Relaxed crystal structures

Fe3ZnSb8 (P2/m), relaxed in r2SCAN:
{"group": "P2/m", "cell": {"a": 5.786, "b": 3.441, "c": 13.227, "beta": 90.33}, "sites": [["Fe", "1a", 0, 0, 0], ["Fe", "2n", 0.4904, 0.5, 0.7547], ["Zn", "1c", 0, 0, 0.5], ["Sb", "2m", 0.1946, 0, 0.6918], ["Sb", "2m", 0.2079, 0, 0.1776], ["Sb", "2n", 0.3018, 0.5, 0.9302], ["Sb", "2n", 0.3335, 0.5, 0.4208]]}

Sc3Fe8Al (R3m), relaxed in r2SCAN:
{"group": "R3m", "cell": {"a": 4.939, "c": 24.168}, "sites": [["Sc", "3a", 0, 0, 0], ["Sc", "3a", 0, 0, 0.1265], ["Sc", "3a", 0, 0, 0.504], ["Fe", "3a", 0, 0, 0.3154], ["Fe", "3a", 0, 0, 0.8135], ["Fe", "9b", 0.1647, 0.8353, 0.8979], ["Fe", "9b", 0.1672, 0.8328, 0.3956], ["Al", "3a", 0, 0, 0.6271]]}

FePtSb4 (P21/c), relaxed in r2SCAN:
{"group": "P2_1/c", "cell": {"a": 6.683, "b": 6.527, "c": 6.662, "beta": 112.88}, "sites": [["Fe", "2a", 0, 0, 0], ["Pt", "2d", 0.5, 0, 0.5], ["Sb", "4e", 0.9118, 0.354, 0.1066], ["Sb", "4e", 0.3865, 0.3689, 0.5901]]}

Fe5Ni2ZnSb16 (P2/m), relaxed in r2SCAN:
{"group": "P2/m", "cell": {"a": 11.355, "b": 3.463, "c": 13.035, "beta": 90.18}, "sites": [["Zn", "1a", 0, 0, 0], ["Ni", "1d", 0.5, 0, 0], ["Ni", "1c", 0, 0, 0.5], ["Fe", "1g", 0.5, 0, 0.5], ["Fe", "2n", 0.2496, 0.5, 0.2503], ["Fe", "2n", 0.7459, 0.5, 0.2528], ["Sb", "2m", 0.1012, 0, 0.1887], ["Sb", "2m", 0.5965, 0, 0.1824], ["Sb", "2m", 0.1023, 0, 0.6792], ["Sb", "2m", 0.6024, 0, 0.679], ["Sb", "2n", 0.168, 0.5, 0.9232], ["Sb", "2n", 0.6474, 0.5, 0.9276], ["Sb", "2n", 0.1505, 0.5, 0.4296], ["Sb", "2n", 0.6505, 0.5, 0.4285]]}

FeNiSb4 (P21/c), relaxed in r2SCAN:
{"group": "P2_1/c", "cell": {"a": 6.592, "b": 6.436, "c": 6.575, "beta": 116.02}, "sites": [["Fe", "2a", 0, 0, 0], ["Ni", "2d", 0.5, 0, 0.5], ["Sb", "4e", 0.9051, 0.3561, 0.1021], ["Sb", "4e", 0.3958, 0.3608, 0.5984]]}
